Relaxed structures: Fm-3m HfC(100) on P63/mmc Ru(0001)

3 cells of HfC(100) on 5 of Ru(0001), with [001] along [1-100]; the film is strained by +0.9% and −2.9% in the plane and +0.6% along its normal. The learned potential PET-MAD placed the film on the substrate, for up to three pairs of terminations. DFT then relaxed up to 6 Å on each side of the interface, with the rest of the substrate held and the rest of the film rigid, and the same atoms of each slab alone.

The interface (15 C, 15 Hf and 30 Ru atoms), relaxed in r2SCAN+rVV10:
60
Lattice="0 4.6751 0 -6.7479 -2.3375 0 0 0 35.84" pbc="T T F"
Ru -6.747 -0.78 6.859
Ru -4.048 -0.78 6.859
Ru -5.397 1.557 6.859
Ru -2.698 1.557 6.859
Ru -1.349 3.895 6.859
Ru -5.398 -1.558 8.911
Ru -4.049 0.779 8.911
Ru -1.349 0.779 8.911
Ru -2.699 3.117 8.911
Ru 0 3.117 8.911
Ru -4.049 -0.78 11.063
Ru -5.399 1.557 11.063
Ru -2.7 1.557 11.063
Ru -0.001 1.557 11.063
Ru -1.35 3.895 11.063
Ru -5.373 -1.555 13.201
Ru -4.033 0.769 13.221
Ru -1.382 0.782 13.203
Ru -2.722 3.106 13.221
Ru -0.004 3.13 13.194
Ru 0 1.546 15.222
Ru -5.348 1.562 15.301
Ru -1.399 3.897 15.3
Ru -4.021 -0.769 15.424
Ru -2.725 1.569 15.421
Ru -6.746 0.735 17.179
Ru -5.509 -1.582 17.38
Ru -1.239 0.754 17.379
Ru -4.175 0.778 17.641
Ru -2.572 3.116 17.64
C 0 0.826 19.517
Hf -4.481 -1.489 19.842
C -4.477 0.821 19.771
Hf -2.266 0.849 19.842
C -2.27 3.158 19.771
Hf 0 3.202 19.772
Hf -6.747 -1.496 22.104
C -4.512 -1.493 22.082
C -6.747 0.843 22.052
Hf -4.506 0.837 22.077
C -2.235 0.845 22.083
Hf -2.24 3.175 22.077
C -6.747 -1.496 24.395
Hf -4.498 -1.496 24.395
Hf -6.747 0.841 24.395
C -4.498 0.841 24.395
Hf -2.248 0.841 24.395
C -2.248 3.179 24.395
Hf -6.747 -1.495 26.681
C -4.499 -1.499 26.736
Hf -4.497 0.843 26.681
C -2.25 0.839 26.736
Hf -2.248 3.18 26.681
C 0 3.176 26.736
Hf -4.498 -1.498 28.949
Hf -2.249 0.84 28.949
Hf 0.001 3.177 28.949
C -6.747 -1.499 29.031
C -4.497 0.839 29.031
C -2.248 3.176 29.031

The strained slab of Fm-3m HfC(100) alone (15 C and 15 Hf atoms), relaxed in r2SCAN+rVV10:
30
Lattice="0 4.6751 0 -6.7479 -2.3375 0 0 0 22.4" pbc="T T F"
C -6.742 -0.934 6.549
C -4.492 1.404 6.549
C -2.243 3.741 6.549
Hf -4.492 -0.934 6.629
Hf -6.742 1.404 6.629
Hf -2.243 1.404 6.629
Hf -6.742 -0.933 8.896
C -4.492 -0.934 8.859
C -6.742 1.404 8.859
Hf -4.492 1.404 8.896
C -2.243 1.404 8.859
Hf -2.243 3.742 8.896
C -6.742 -0.933 11.2
Hf -4.492 -0.933 11.2
Hf -6.742 1.404 11.2
C -4.492 1.404 11.2
Hf -2.243 1.404 11.2
C -2.243 3.742 11.2
Hf -6.741 -0.932 13.485
C -4.494 -0.936 13.541
C -6.743 1.402 13.541
Hf -4.492 1.406 13.485
C -2.244 1.402 13.541
Hf -2.243 3.743 13.485
C -6.741 -0.936 15.835
Hf -4.493 -0.935 15.754
Hf -6.742 1.403 15.754
C -4.492 1.402 15.835
Hf -2.243 1.403 15.754
C -2.243 3.739 15.835
